Relaxed crystal structures

NiTiO2F2 (I41md), relaxed in r2SCAN+U:
{"group": "I4_1md", "cell": {"a": 6.539, "c": 6.084}, "sites": [["Ni", "4a", 0, 0, 0], ["Ti", "4a", 0, 0, 0.5412], ["F", "8b", 0, 0.1923, 0.2641], ["O", "8b", 0, 0.2032, 0.7462]]}

NiHfO2F2 (I41md), relaxed in r2SCAN+U:
{"group": "I4_1md", "cell": {"a": 6.809, "c": 6.311}, "sites": [["Ni", "4a", 0, 0, 0], ["Hf", "4a", 0, 0, 0.5403], ["F", "8b", 0, 0.1922, 0.2595], ["O", "8b", 0, 0.2009, 0.7641]]}

Ni2NbO3F3 (Pmn21), relaxed in r2SCAN+U:
{"group": "Pmn2_1", "cell": {"a": 9.173, "b": 4.745, "c": 4.731}, "sites": [["Nb", "2a", 0, 0.2554, 0.05], ["Ni", "4b", 0.3345, 0.235, -0.0278], ["O", "2a", 0, 0.567, 0.2835], ["F", "2a", 0, 0.9712, 0.6859], ["O", "4b", 0.1622, 0.0675, 0.1779], ["F", "4b", 0.1583, 0.4507, 0.7757]]}

Ni2(PO4)F (C2/m), relaxed in r2SCAN+U:
{"group": "C2/m", "cell": {"a": 8.448, "b": 6.342, "c": 8.162, "beta": 119.78}, "sites": [["Ni", "4e", 0.25, 0.25, 0], ["Ni", "4i", 0.056, 0, 0.2596], ["P", "4i", 0.1385, 0.5, 0.2728], ["F", "4i", 0.1824, 0, 0.106], ["O", "4i", 0.2604, 0.5, 0.1747], ["O", "4i", 0.257, 0.5, 0.4815], ["O", "8j", 1.0131, 0.3041, 0.2005]]}

Ni2(PO4)F (P-1), relaxed in r2SCAN+U:
{"group": "P-1", "cell": {"a": 5.656, "b": 5.667, "c": 6.245, "alpha": 103.83, "beta": 104.42, "gamma": 83.75}, "sites": [["Ni", "2i", 0.3774, 0.2588, 0.4785], ["Ni", "2i", 0.0303, 0.7229, 0.2005], ["P", "2i", 0.8279, 0.2403, 0.2644], ["O", "2i", 0.5988, 0.385, 0.3348], ["O", "2i", 0.9188, 0.3803, 0.1173], ["O", "2i", 0.0299, 0.2491, 0.4877], ["O", "2i", 0.779, 0.981, 0.1425], ["F", "2i", 0.351, 0.8959, 0.3193]]}
